Relaxed structures: MgCu2I4

In MgCu2I4, a fraction x of the Cu atoms was replaced by Ag. Every composition used one cell of 7 atoms with 2 of these sites, and the atoms and the lattice relaxed.

MgCu2I4 (I-42m), relaxed in OFR2 (VASP):
{"group": "I-42m", "cell": {"a": 6.027, "c": 12.016}, "sites": [["Cu", "4d", 0, 0.5, 0.25], ["I", "8i", 0.2357, 0.2357, 0.3724], ["Mg", "2a", 0, 0, 0]]}

MgCu2I4 (I-42m), relaxed in PBEsol+D3(BJ) (SIESTA):
{"group": "I-42m", "cell": {"a": 5.99, "c": 11.587}, "sites": [["Cu", "4d", 0, 0.5, 0.25], ["I", "8i", 0.2244, 0.2244, 0.377], ["Mg", "2a", 0, 0, 0]]}

MgCuAgI4 (I-4), relaxed in PBEsol (VASP):
{"group": "I-4", "cell": {"a": 6.235, "c": 12.003}, "sites": [["Ag", "2d", 0, 0.5, 0.75], ["Cu", "2c", 0, 0.5, 0.25], ["I", "8g", 0.2227, 0.2519, 0.3777], ["Mg", "2a", 0, 0, 0]]}

MgCuAgI4 (I-4), relaxed in r2SCAN (VASP):
{"group": "I-4", "cell": {"a": 6.355, "c": 12.196}, "sites": [["Ag", "2d", 0, 0.5, 0.75], ["Cu", "2c", 0, 0.5, 0.25], ["I", "8g", 0.2286, 0.2595, 0.3774], ["Mg", "2a", 0, 0, 0]]}

MgCuAgI4 (I-4), relaxed in OFR2 (VASP):
{"group": "I-4", "cell": {"a": 6.252, "c": 11.967}, "sites": [["Ag", "2d", 0, 0.5, 0.75], ["Cu", "2c", 0, 0.5, 0.25], ["I", "8g", 0.2238, 0.2542, 0.3787], ["Mg", "2a", 0, 0, 0]]}

MgCuAgI4 (I-4), relaxed in PBEsol+D3(BJ) (SIESTA):
{"group": "I-4", "cell": {"a": 6.174, "c": 11.565}, "sites": [["Ag", "2d", 0, 0.5, 0.75], ["Cu", "2c", 0, 0.5, 0.25], ["I", "8g", 0.2119, 0.2405, 0.3836], ["Mg", "2a", 0, 0, 0]]}

MgAg2I4 (I-42m), relaxed in PBEsol (VASP):
{"group": "I-42m", "cell": {"a": 6.406, "c": 12.205}, "sites": [["Ag", "4d", 0, 0.5, 0.25], ["I", "8i", 0.2408, 0.2408, 0.3837], ["Mg", "2a", 0, 0, 0]]}

MgAg2I4 (I-42m), relaxed in r2SCAN (VASP):
{"group": "I-42m", "cell": {"a": 6.531, "c": 12.473}, "sites": [["Ag", "4d", 0, 0.5, 0.25], ["I", "8i", 0.2478, 0.2478, 0.3834], ["Mg", "2a", 0, 0, 0]]}

MgAg2I4 (I-42m), relaxed in PBEsol+D3(BJ) (SIESTA):
{"group": "I-42m", "cell": {"a": 6.274, "c": 11.933}, "sites": [["Ag", "4d", 0, 0.5, 0.25], ["I", "8i", 0.2279, 0.2279, 0.3898], ["Mg", "2a", 0, 0, 0]]}
